Relaxed structures from a DFT study of these cases:
- MoO2Cl2 adsorbed on a full inhibitor layer of trimethoxy(propyl)silane (bound by Si(nPr)(OMe)3 + H* → SiC5H13O2* + CH4O; 2.0 per nm²) on amorphous TiO2 with 4.1 OH per nm²
- the reaction O-H* + MoO2Cl2 → O-MoO2Cl* + HCl at a full inhibitor layer of trimethoxy(propyl)silane (bound by Si(nPr)(OMe)3 + H* → SiC5H13O2* + CH4O; 2.0 per nm²) on amorphous TiO2 with 4.1 OH per nm²
- the reaction O-[C5H13O2Si]* + MoO2Cl2 → O-MoOCl2(O[C5H13O2Si])* at a full inhibitor layer of trimethoxy(propyl)silane (bound by Si(nPr)(OMe)3 + H* → SiC5H13O2* + CH4O; 2.0 per nm²) on amorphous TiO2 with 4.1 OH per nm²
- MoO2Cl2 adsorbed on a full inhibitor layer of trimethoxy(propyl)silane (bound by Si(nPr)(OMe)3 + H* → SiC5H13O2* + CH4O; 2.0 per nm²), less one molecule per cell, on amorphous TiO2 with 4.1 OH per nm²
- the reaction O-H* + MoO2Cl2 → O-MoO2Cl* + HCl at a full inhibitor layer of trimethoxy(propyl)silane (bound by Si(nPr)(OMe)3 + H* → SiC5H13O2* + CH4O; 2.0 per nm²), less one molecule per cell, on amorphous TiO2 with 4.1 OH per nm²
- the reaction O-[C5H13O2Si]* + MoO2Cl2 → O-MoOCl2(O[C5H13O2Si])* at a full inhibitor layer of trimethoxy(propyl)silane (bound by Si(nPr)(OMe)3 + H* → SiC5H13O2* + CH4O; 2.0 per nm²), less one molecule per cell, on amorphous TiO2 with 4.1 OH per nm²

They can include metastable forms and reference structures, such as a clean host or a free molecule. Learned potentials proposed many of the starting structures, and made any amorphous part.

A slab (C10Cl2H30MoO81Si2Ti36), relaxed in r2SCAN+rVV10 with the first 47 atoms held:
162
Lattice="13 0 0 -6.5 11.2583 0 0 0 30" pbc="T T F"
O 7.145 3.862 6
O -3.152 5.491 6.403
O 4.19 3.112 6.476
O 3.922 0.177 6.751
Ti 8.773 4.061 6.781
O -2.293 8.465 6.923
O 9.6 2.466 7.042
Ti 5.65 3.967 7.07
Ti -2.344 6.75 7.475
Ti 3.905 1.723 7.724
O 5.365 5.664 7.66
Ti -2.189 10.043 7.885
O -0.652 6.258 7.987
Ti 9.406 1.253 8.396
O 8.118 4.448 8.43
O 4.618 8.38 8.356
O 4.009 11.092 8.418
O 5.609 2.754 8.466
O 7.615 0.843 8.588
O 2.293 1.978 8.579
O -0.467 9.516 8.633
O -3.709 9.711 8.83
Ti 5.281 6.845 9.042
O 4.681 0.531 9.054
O -3.212 6.684 9.059
O 7.301 7.459 9.077
O 1.489 4.777 9.332
O 6.505 10.214 9.357
Ti 4.756 9.804 9.48
Ti 6.247 1.338 9.596
Ti 8.244 5.801 9.605
Ti 0.101 5.889 9.558
Ti -5.105 9.102 9.731
O 9.809 2.031 9.945
O 3.756 6.204 9.909
Ti 1.299 1.832 10.098
Ti 0.307 9.35 10.187
O 2.165 9.78 10.227
O -0.526 1.768 10.281
O 6.402 5.481 10.282
O 0.693 7.411 10.531
Ti 2.87 4.807 10.566
O -1.097 5.112 10.661
O 4.293 3.589 10.766
O 5.373 8.192 10.752
O -0.17 11.157 10.923
O 1.778 0.325 10.963
O 6.781 2.571 11.071
Ti 10.99 1.413 11.201
O 8.893 5.045 11.159
O 1.82 3.082 11.335
O -1.391 8.988 11.269
O 4.385 10.708 11.29
Ti 5.807 4.257 11.44
O -4.374 8.727 11.411
Ti -2.459 4.951 11.832
Ti 2.653 10.121 11.967
O 10.687 3.054 12.128
O 1.97 5.524 12.096
O 8.761 0.71 12.15
Ti 1.503 7.295 12.292
O 3.112 8.136 12.349
Ti -2.838 8.57 12.327
O 4.692 5.581 12.373
Ti 5.059 7.502 12.363
O 0.911 9.353 12.412
O -2.429 6.763 12.533
Ti -0.775 10.435 12.607
Ti 2.102 0.06 12.736
Ti 7.451 1.83 12.672
O -2.72 10.606 12.739
O 6.814 7.005 12.913
O 11.878 1.177 13.092
Ti 1.851 3.379 13.199
O 6.315 3.87 13.329
O -5.705 10.274 13.424
O 6.243 0.739 13.47
O 2.042 1.627 13.589
O 5.375 8.894 13.593
O -2.24 4.744 13.776
O 0.444 6.836 13.817
Ti -1.469 2.991 13.852
O 0.227 3.738 13.865
H 0.177 5.903 13.893
Ti 5.342 10.778 13.949
Ti 7.319 8.343 13.972
O -1.177 9.156 13.966
O 8.387 2.587 14.101
O -3.78 8.169 14.052
O 3.47 10.539 14.087
O 3.258 3.959 14.212
Ti 4.766 4.907 14.188
Ti -2.93 6.425 14.428
O 4.299 6.633 14.653
H 7.072 0.349 15.01
Ti 7.49 4.139 15.044
O 8.52 5.583 14.968
Ti -0.345 8.218 15.222
O 1.461 8.772 15.16
O 10.786 2.444 15.372
O -1.616 6.848 15.532
O 7.829 0.315 15.623
H 3.677 0.83 15.586
O 6.786 7.908 15.642
O 5.909 11.133 15.632
O 5.885 4.711 15.692
Ti 2.623 9.973 15.739
Ti 9.071 1.841 15.77
O -4.489 10.909 15.896
H 0.432 2.739 15.986
Ti 5.047 7.541 16.037
C 3.306 0.095 16.306
O 4.057 8.982 16.319
H -2.52 10.497 16.337
O 8.159 3.167 16.505
H 2.07 2.598 16.573
H 10.873 0.378 16.687
Si -5.867 11.132 16.747
O 9.906 0.388 16.779
O -0.601 9.118 16.799
C 1.03 2.696 16.896
H 1.197 4.853 17.046
H 3.282 0.571 17.29
H -4.441 8.732 17.535
O 4.809 6.499 17.566
C 0.614 1.463 17.7
O 4.257 3.54 17.656
C 0.862 4.006 17.655
O 6.829 9.882 17.75
H 6.004 0.726 17.843
O 1.782 9.633 17.762
H -0.185 4.175 17.92
H -0.402 1.598 18.098
Si 0.131 9.646 18.143
Cl 9.65 5.579 18.309
H -0.493 6.834 18.336
C -5.154 9.046 18.3
Mo 5.054 4.857 18.356
H 8.49 4.998 18.397
H 1.252 1.348 18.586
H 1.451 4.003 18.576
O 6.69 4.474 18.607
C 5.985 0.028 18.689
H 7.369 8.156 18.711
H 3.14 8.411 18.749
H 3.54 10.143 18.727
C 2.736 9.42 18.833
H 7.774 2.204 18.89
H -1.575 11.092 18.894
H 8.677 0.715 19.143
H 1.118 6.913 19.098
H -4.623 9.561 19.107
C 0.064 7.189 19.208
O -0.082 8.598 19.37
C 7.947 1.388 19.594
H 2.243 9.542 19.797
C 6.639 0.68 19.919
H -0.335 6.703 20.097
H 5.941 1.411 20.34
Cl 4.126 5.11 20.406
H 8.397 1.817 20.492
H 0.291 11.188 20.702

A slab (C10ClH29MoO81Si2Ti36), relaxed in r2SCAN+rVV10 with the first 47 atoms held:
160
Lattice="13 0 0 -6.5 11.2583 0 0 0 30" pbc="T T F"
O 7.145 3.862 6
O -3.152 5.491 6.403
O 4.19 3.112 6.476
O 3.922 0.177 6.751
Ti 8.773 4.061 6.781
O -2.293 8.465 6.923
O 9.6 2.466 7.042
Ti 5.65 3.967 7.07
Ti -2.344 6.75 7.475
Ti 3.905 1.723 7.724
O 5.365 5.664 7.66
Ti -2.189 10.043 7.885
O -0.652 6.258 7.987
Ti 9.406 1.253 8.396
O 8.118 4.448 8.43
O 4.618 8.38 8.356
O 4.009 11.092 8.418
O 5.609 2.754 8.466
O 7.615 0.843 8.588
O 2.293 1.978 8.579
O -0.467 9.516 8.633
O -3.709 9.711 8.83
Ti 5.281 6.845 9.042
O 4.681 0.531 9.054
O -3.212 6.684 9.059
O 7.301 7.459 9.077
O 1.489 4.777 9.332
O 6.505 10.214 9.357
Ti 4.756 9.804 9.48
Ti 6.247 1.338 9.596
Ti 8.244 5.801 9.605
Ti 0.101 5.889 9.558
Ti -5.105 9.102 9.731
O 9.809 2.031 9.945
O 3.756 6.204 9.909
Ti 1.299 1.832 10.098
Ti 0.307 9.35 10.187
O 2.165 9.78 10.227
O -0.526 1.768 10.281
O 6.402 5.481 10.282
O 0.693 7.411 10.531
Ti 2.87 4.807 10.566
O -1.097 5.112 10.661
O 4.293 3.589 10.766
O 5.373 8.192 10.752
O -0.17 11.157 10.923
O 1.778 0.325 10.963
O 6.778 2.571 11.071
Ti 10.99 1.413 11.2
O 8.892 5.043 11.158
O 1.82 3.081 11.333
O -1.389 8.988 11.267
O 4.384 10.708 11.293
Ti 5.808 4.258 11.443
O -4.377 8.726 11.414
Ti -2.46 4.951 11.83
Ti 2.649 10.126 11.968
O 10.685 3.053 12.126
O 1.967 5.522 12.096
O 8.756 0.713 12.154
Ti 1.5 7.294 12.294
Ti -2.835 8.569 12.321
O 4.694 5.576 12.386
Ti 5.06 7.493 12.358
O 3.109 8.129 12.356
O 0.91 9.354 12.413
O -2.429 6.761 12.526
Ti -0.772 10.437 12.607
Ti 2.107 0.069 12.734
Ti 7.446 1.839 12.68
O -2.717 10.607 12.735
O 6.819 7.004 12.895
O 11.877 1.177 13.091
Ti 1.846 3.386 13.196
O 6.337 3.872 13.327
O -5.704 10.285 13.415
O 6.241 0.743 13.471
O 2.039 1.632 13.593
O 5.376 8.891 13.581
Ti -1.469 2.988 13.848
O -2.253 4.74 13.776
O 0.432 6.834 13.815
O 0.222 3.745 13.864
H 0.17 5.9 13.892
Ti 7.331 8.356 13.935
Ti 5.334 10.771 13.937
O -3.771 8.172 14.043
O -1.171 9.159 13.97
O 8.383 2.577 14.123
O 3.464 10.533 14.085
O 3.26 3.962 14.194
Ti 4.78 4.889 14.202
Ti -2.936 6.425 14.423
O 4.354 6.61 14.701
H 7.076 0.339 15.019
O 8.528 5.588 15.01
Ti 7.511 4.124 15.074
Ti -0.351 8.217 15.228
O 1.455 8.759 15.164
O 10.788 2.429 15.366
O -1.634 6.849 15.541
O 7.83 0.303 15.635
H 3.572 0.959 15.632
O 6.832 7.939 15.613
O 5.896 11.1 15.626
O 5.886 4.628 15.713
Ti 2.625 9.958 15.741
Ti 9.082 1.825 15.781
O -4.498 10.909 15.93
H 0.242 2.609 15.969
Ti 5.107 7.564 16.054
C 3.275 0.166 16.323
O 4.054 8.971 16.321
H -2.496 10.615 16.294
O 8.206 3.167 16.529
H 1.884 2.629 16.558
H 10.879 0.351 16.682
O 9.913 0.368 16.786
O -0.605 9.124 16.804
Si -5.896 11.095 16.754
C 0.841 2.651 16.878
H 0.823 4.816 16.95
H 3.248 0.59 17.332
O 3.784 3.772 17.332
C 0.561 3.967 17.588
O 5.006 6.529 17.581
H -4.49 8.644 17.551
C 0.526 1.414 17.72
O 6.803 9.822 17.736
H -0.498 4.056 17.846
O 1.788 9.611 17.764
H 6.072 0.749 17.853
H -0.487 1.489 18.141
Si 0.139 9.652 18.144
Mo 4.799 4.798 18.215
C -5.151 9.05 18.321
H -0.625 6.821 18.448
H 1.146 4.049 18.508
H 1.193 1.351 18.589
O 6.229 3.985 18.585
C 6.024 0.045 18.692
H 3.124 8.358 18.742
H 3.565 10.079 18.712
C 2.744 9.376 18.827
H 7.873 2.165 18.935
H 1.095 6.946 18.896
H 7.392 8.224 18.865
H -1.543 11.136 18.886
H -4.563 9.65 19.023
H 8.732 0.647 19.185
C 0.074 7.2 19.199
O -0.082 8.606 19.374
C 8.017 1.338 19.632
H 2.262 9.512 19.795
C 6.683 0.669 19.935
Cl 3.725 5.14 20.19
H -0.131 6.716 20.153
H 6.005 1.421 20.348
H 8.465 1.744 20.541
H 0.301 11.167 20.714

A slab (C10ClH29MoO81Si2Ti36), relaxed in r2SCAN+rVV10 with the first 47 atoms held:
160
Lattice="13 0 0 -6.5 11.2583 0 0 0 30" pbc="T T F"
O 7.145 3.862 6
O -3.152 5.491 6.403
O 4.19 3.112 6.476
O 3.922 0.177 6.751
Ti 8.773 4.061 6.781
O -2.293 8.465 6.923
O 9.6 2.466 7.042
Ti 5.65 3.967 7.07
Ti -2.344 6.75 7.475
Ti 3.905 1.723 7.724
O 5.365 5.664 7.66
Ti -2.189 10.043 7.885
O -0.652 6.258 7.987
Ti 9.406 1.253 8.396
O 8.118 4.448 8.43
O 4.618 8.38 8.356
O 4.009 11.092 8.418
O 5.609 2.754 8.466
O 7.615 0.843 8.588
O 2.293 1.978 8.579
O -0.467 9.516 8.633
O -3.709 9.711 8.83
Ti 5.281 6.845 9.042
O 4.681 0.531 9.054
O -3.212 6.684 9.059
O 7.301 7.459 9.077
O 1.489 4.777 9.332
O 6.505 10.214 9.357
Ti 4.756 9.804 9.48
Ti 6.247 1.338 9.596
Ti 8.244 5.801 9.605
Ti 0.101 5.889 9.558
Ti -5.105 9.102 9.731
O 9.809 2.031 9.945
O 3.756 6.204 9.909
Ti 1.299 1.832 10.098
Ti 0.307 9.35 10.187
O 2.165 9.78 10.227
O -0.526 1.768 10.281
O 6.402 5.481 10.282
O 0.693 7.411 10.531
Ti 2.87 4.807 10.566
O -1.097 5.112 10.661
O 4.293 3.589 10.766
O 5.373 8.192 10.752
O -0.17 11.157 10.923
O 1.778 0.325 10.963
O 6.793 2.583 11.072
O 8.908 5.022 11.145
Ti 10.994 1.41 11.198
O 1.792 3.088 11.333
O -1.343 8.956 11.336
O 4.385 10.723 11.255
Ti 5.8 4.27 11.449
O -4.436 8.744 11.435
Ti -2.443 4.917 11.821
Ti 2.678 10.095 11.933
O 2.004 5.481 12.117
O 8.811 0.695 12.192
O 10.692 3.042 12.164
Ti 1.517 7.276 12.317
Ti -2.871 8.573 12.267
O 4.713 5.65 12.365
Ti 5.096 7.574 12.398
O 3.143 8.183 12.404
O 0.942 9.377 12.407
O -2.477 6.752 12.486
Ti 2.225 0.133 12.731
Ti 7.5 1.836 12.653
Ti -0.711 10.42 12.677
O -2.658 10.527 12.772
O 6.837 7.057 12.946
O 11.97 1.192 13.071
Ti 1.906 3.467 13.206
O 6.307 3.932 13.328
O 6.279 0.775 13.452
O 2.34 1.71 13.531
O 5.533 9.074 13.495
O -5.459 10.401 13.663
O -2.12 4.786 13.778
O 0.525 6.978 13.778
Ti -1.412 2.987 13.874
O 0.318 3.566 14.004
O -3.675 8.201 14.033
Ti 7.384 8.422 13.963
O 8.378 2.633 14.099
Ti 5.477 10.901 14.059
Ti 4.781 5.037 14.188
O 3.253 4.123 14.261
Ti -2.918 6.419 14.346
O -0.922 9.37 14.256
O 3.633 10.695 14.275
O 4.433 6.794 14.653
O 8.548 5.641 14.849
H 7.2 0.35 14.951
Ti 7.472 4.187 15.001
Ti 0.054 8.157 15.105
O 1.652 8.966 15.278
O 10.791 2.474 15.369
O 7.897 0.383 15.631
O -1.623 6.921 15.607
O 6.905 8.034 15.642
O 12.549 0.144 15.684
O 5.907 4.769 15.674
Ti 9.068 1.933 15.801
Ti 2.857 10.153 15.897
H 2.138 1.728 15.971
Ti 5.177 7.628 16.119
H -4.188 9.762 16.057
O 4.296 9.159 16.43
H 0.903 2.824 16.52
O 8.133 3.27 16.492
C 1.489 1.951 16.828
H 4.091 2.977 16.933
O 9.791 0.562 16.988
H -0.812 10.792 17.015
Si 0.358 0.504 17.052
O -0.032 8.013 17.098
C -4.091 10.053 17.105
O -2.464 4.997 17.229
H -3.341 10.846 17.177
H 2.955 4.264 17.327
H 10.687 0.661 17.402
H 5.393 5.731 17.525
Mo -1.484 6.349 17.474
O 5.073 6.639 17.625
O -5.336 10.479 17.647
C 3.416 3.349 17.708
H -3.753 9.188 17.674
O 2.022 9.513 17.925
C 2.356 2.307 18.046
O 12.135 0.774 18.125
C -0.636 10.629 18.085
Si 0.425 9.116 18.228
H 7.442 0.826 18.328
H 2.843 1.408 18.441
H 5.837 1.507 18.392
Cl 0.279 5.317 18.507
H -1.62 10.404 18.515
H 4.014 3.614 18.583
O -2.342 7.311 18.559
C 6.435 0.649 18.716
H 3.933 9.655 18.666
H 1.72 2.684 18.853
C 2.918 9.772 19.034
H 2.765 10.791 19.392
C 12.313 1.045 19.514
H -0.562 2.118 19.673
O 0.46 8.451 19.703
H 2.724 9.057 19.83
H 0.18 0.506 19.903
H 11.421 0.708 20.041
C 6.466 0.607 20.239
H -1.395 8.994 20.492
H 5.461 0.474 20.647
H 0.58 11.039 20.607
H 6.873 1.533 20.65
C -0.523 8.379 20.722
H -0.847 7.344 20.838
H -0.078 8.724 21.657
